Relaxed surfaces of TaRu2 (I4/mmm)

Miller indices refer to the conventional cell with roughly a = 3.1 Å, c = 9.3 Å. A slab's termination, or an adsorbate's site, needn't be the most stable one. Unless it was free, the lattice is the bulk crystal's, which may come from another functional.

A (001) slab (6 Ru and 3 Ta atoms), relaxed in r2SCAN:
9
Lattice="3.1092 0 0 0 3.1092 0 0 0 27.3852" pbc="T T F"
Ru 0 0 7.516
Ta 1.555 1.555 8.883
Ru 0 0 10.4
Ru 1.555 1.555 12.217
Ta 0 0 13.693
Ru 1.555 1.555 15.168
Ru 0 0 16.985
Ta 1.555 1.555 18.502
Ru 0 0 19.87

A (103) slab (14 Ru and 7 Ta atoms), relaxed in r2SCAN with the first 9 atoms held:
21
Lattice="3.1092 0 0 -1.5546 6.6728 0 0 0 28.4107" pbc="T T F"
Ru 0 0.119 11.897
Ta 0 4.653 11.982
Ru 1.555 2.515 12.066
Ru 1.555 4.618 14.121
Ta 0 2.48 14.205
Ru 1.555 0.342 14.29
Ru 1.555 2.445 16.345
Ta 0 0.307 16.429
Ru 0 4.842 16.513
Ta 1.555 2.363 7.398
Ru 0 0.187 7.72
Ru 0 4.396 7.7
Ru 0 2.484 9.545
Ta 1.555 0.365 9.803
Ru 1.555 4.821 9.817
Ru 1.555 0.14 18.594
Ta 1.555 4.596 18.608
Ru 0 2.477 18.866
Ru 0 0.565 20.711
Ru 0 4.773 20.691
Ta 1.555 2.598 21.013

A (110) slab (14 Ru and 7 Ta atoms), relaxed in r2SCAN:
21
Lattice="4.397 0 0 -2.1985 4.7724 0 0 0 28.0911" pbc="T T F"
Ta 0 0 7.36
Ru 2.199 1.505 7.645
Ru 0 3.268 7.645
Ru 0 1.44 9.559
Ru 2.199 3.333 9.559
Ta 2.199 0 9.678
Ta 0 0 11.849
Ru 2.199 1.481 11.855
Ru 0 3.291 11.855
Ta 2.199 0 14.046
Ru 0 1.458 14.046
Ru 2.199 3.315 14.046
Ta 0 0 16.242
Ru 2.199 1.481 16.236
Ru 0 3.291 16.236
Ta 2.199 0 18.414
Ru 0 1.44 18.532
Ru 2.199 3.333 18.532
Ru 2.199 1.505 20.446
Ru 0 3.268 20.446
Ta 0 0 20.731

A (105) slab (20 Ru and 10 Ta atoms), relaxed in r2SCAN with the first 12 atoms held:
30
Lattice="3.1092 0 0 -1.5546 9.1211 0 0 0 30.4202" pbc="T T F"
Ru 1.555 2.9 12.33
Ta 0 4.994 12.77
Ru 1.555 7.088 13.209
Ru 1.555 0.25 13.957
Ta 0 2.345 14.397
Ru 1.555 4.439 14.836
Ru 0 6.722 15.584
Ta 1.555 8.816 16.023
Ru 1.555 1.789 16.463
Ru 0 4.072 17.211
Ta 1.555 6.166 17.65
Ru 0 8.26 18.09
Ru 0 2.01 7.387
Ta 1.555 3.997 7.918
Ru 0 5.88 8.586
Ru 1.555 8.06 9.156
Ta 1.555 1.133 9.25
Ru 0 3.26 9.918
Ru 1.555 5.673 10.71
Ta 0 7.841 11.272
Ru 0 0.843 11.415
Ru 0 1.196 19.005
Ta 1.555 3.319 19.148
Ru 0 5.487 19.71
Ru 1.555 7.9 20.502
Ta 1.555 0.907 21.17
Ru 0 3.101 21.265
Ru 1.555 5.281 21.834
Ta 0 7.164 22.503
Ru 0 0.029 23.033
